Relaxed structures: P-3m1 TiSe2(0001) on Pnma SnS(100)

8 cells of TiSe2(0001) on 5 of SnS(100), with [1-540] along [02-1]; the film is strained by +4.8% and −3.9% in the plane and +0.3% along its normal. The learned potential PET-MAD placed the film on the substrate, for up to three pairs of terminations. DFT then relaxed up to 6 Å on each side of the interface, with the rest of the substrate held and the rest of the film rigid, and the same atoms of each slab alone.

The interface (40 S, 32 Se, 40 Sn and 16 Ti atoms), relaxed in r2SCAN+rVV10:
128
Lattice="-7.9245 4.4259 0 -3.9622 -8.8518 0 0 0 44.8" pbc="T T F"
Sn -8.92 -4.883 6.527
Sn -4.958 -4.883 6.527
Sn -8.92 -0.457 6.527
Sn -4.958 -0.457 6.527
Sn -0.995 -0.458 6.527
S -6.939 -6.617 6.891
S -2.977 -6.617 6.891
S -6.939 -2.191 6.891
S -2.977 -2.191 6.891
S -6.939 2.235 6.891
S -8.922 -4.417 9.092
S -4.96 -4.417 9.092
S -8.922 0.009 9.092
S -4.96 0.009 9.092
S -0.997 0.009 9.092
Sn -6.944 -7.113 9.44
Sn -10.906 -2.687 9.44
Sn -6.944 -2.687 9.44
Sn -2.982 -2.687 9.44
Sn -6.944 1.739 9.44
Sn -8.915 -6.082 12.138
Sn -4.953 -6.082 12.138
Sn -8.915 -1.656 12.138
Sn -4.953 -1.656 12.138
Sn -0.991 -1.656 12.138
S -10.896 -4.356 12.484
S -6.934 -4.356 12.484
S -2.972 -4.356 12.484
S -6.934 0.069 12.484
S -2.972 0.069 12.484
S -4.953 -6.569 14.728
S -8.915 -2.144 14.728
S -4.953 -2.144 14.728
S -0.991 -2.144 14.728
S -4.953 2.282 14.728
Sn -10.896 -3.869 15.075
Sn -6.934 -3.869 15.075
Sn -2.972 -3.869 15.075
Sn -6.934 0.557 15.075
Sn -2.972 0.557 15.075
Sn -8.915 -4.982 17.72
Sn -4.953 -4.982 17.72
Sn -8.915 -0.557 17.72
Sn -4.953 -0.557 17.72
Sn -0.991 -0.557 17.72
S -6.934 -6.708 18.066
S -10.896 -2.282 18.066
S -6.934 -2.282 18.066
S -2.972 -2.282 18.066
S -6.934 2.144 18.066
S -8.915 -4.495 20.31
S -4.953 -4.495 20.31
S -8.915 -0.069 20.31
S -4.953 -0.069 20.31
S -0.991 -0.069 20.31
Sn -10.896 -2.769 20.656
Sn -6.934 -2.769 20.656
Sn -2.972 -2.769 20.656
Sn -6.934 1.656 20.656
Sn -2.972 1.656 20.656
Sn -4.944 -6.13 23.321
Sn -8.905 -1.697 23.337
Sn -4.949 -1.681 23.32
Sn -0.989 -1.68 23.295
Sn -4.948 2.733 23.297
S -10.887 -4.385 23.593
S -6.924 -4.396 23.603
S -2.964 -4.398 23.637
S -2.967 0.048 23.626
S -6.93 0.04 23.66
S -4.944 -6.595 25.884
S -8.901 -2.176 25.89
S -4.945 -2.154 25.873
S -0.99 -2.13 25.856
S -4.95 2.286 25.864
Sn -10.884 -3.937 26.207
Sn -6.911 -3.935 26.208
Sn -2.966 -3.892 26.225
Sn -2.982 0.525 26.232
Sn -6.947 0.562 26.251
Se -9.142 -0.221 29.249
Se -6.669 2.527 29.247
Se -3.693 -7.428 29.278
Se -7.161 -6.855 29.259
Se -4.69 -4.117 29.26
Se -8.164 -3.547 29.28
Se -2.213 -1.331 29.254
Se -5.668 -0.793 29.254
Ti -3.162 -5.359 30.791
Ti -6.622 -4.875 30.807
Ti -10.113 -4.261 30.82
Ti -4.156 -2.045 30.79
Ti -7.605 -1.553 30.771
Ti -1.686 0.653 30.786
Ti -5.169 1.265 30.782
Ti -8.608 1.762 30.777
Se -5.115 -6.168 32.294
Se -8.584 -5.636 32.296
Se -2.637 -3.411 32.294
Se -6.105 -2.841 32.291
Se -9.567 -2.299 32.294
Se -3.631 -0.091 32.291
Se -7.1 0.476 32.287
Se -8.093 3.787 32.293
Se -3.556 -7.505 35.319
Se -7.023 -6.952 35.319
Se -4.546 -4.185 35.319
Se -8.013 -3.632 35.319
Se -2.07 -1.419 35.319
Se -5.537 -0.866 35.319
Se -9.004 -0.313 35.319
Se -6.528 2.453 35.319
Ti -3.031 -5.506 36.836
Ti -6.498 -4.953 36.836
Ti -9.965 -4.399 36.836
Ti -4.022 -2.186 36.836
Ti -7.489 -1.633 36.836
Ti -1.545 0.58 36.836
Ti -5.012 1.133 36.836
Ti -8.479 1.686 36.836
Se -4.978 -6.258 38.348
Se -8.445 -5.705 38.348
Se -2.502 -3.492 38.348
Se -5.969 -2.939 38.348
Se -9.436 -2.386 38.348
Se -3.492 -0.173 38.348
Se -6.959 0.381 38.348
Se -7.95 3.7 38.348

The strained slab of P-3m1 TiSe2(0001) alone (32 Se and 16 Ti atoms), relaxed in r2SCAN+rVV10:
48
Lattice="-7.9245 4.4259 0 -3.9622 -8.8518 0 0 0 22.4" pbc="T T F"
Se -3.742 -7.379 6.574
Se -7.196 -6.868 6.573
Se -4.733 -4.059 6.574
Se -8.186 -3.549 6.573
Se -2.243 -1.336 6.574
Se -5.723 -0.74 6.574
Se -9.177 -0.229 6.573
Se -6.714 2.579 6.574
Ti -3.187 -5.472 8.086
Ti -6.695 -4.746 8.117
Ti -10.122 -4.366 8.085
Ti -4.178 -2.153 8.085
Ti -7.686 -1.428 8.115
Ti -1.743 0.786 8.115
Ti -5.169 1.167 8.086
Ti -8.676 1.892 8.117
Se -5.154 -6.155 9.622
Se -8.633 -5.565 9.621
Se -2.69 -3.352 9.621
Se -6.145 -2.835 9.622
Se -9.623 -2.245 9.621
Se -3.68 -0.032 9.621
Se -7.136 0.484 9.622
Se -8.126 3.804 9.622
Se -3.611 -7.471 12.674
Se -7.078 -6.917 12.674
Se -4.601 -4.151 12.674
Se -8.068 -3.598 12.674
Se -2.125 -1.385 12.674
Se -5.592 -0.832 12.674
Se -9.059 -0.279 12.674
Se -6.583 2.488 12.674
Ti -3.086 -5.471 14.191
Ti -6.553 -4.918 14.191
Ti -10.02 -4.365 14.191
Ti -4.077 -2.152 14.191
Ti -7.544 -1.599 14.191
Ti -1.6 0.614 14.191
Ti -5.067 1.167 14.191
Ti -8.534 1.721 14.191
Se -5.033 -6.224 15.703
Se -8.5 -5.671 15.703
Se -2.557 -3.458 15.703
Se -6.024 -2.905 15.703
Se -9.491 -2.351 15.703
Se -3.547 -0.138 15.703
Se -7.014 0.415 15.703
Se -8.005 3.734 15.703
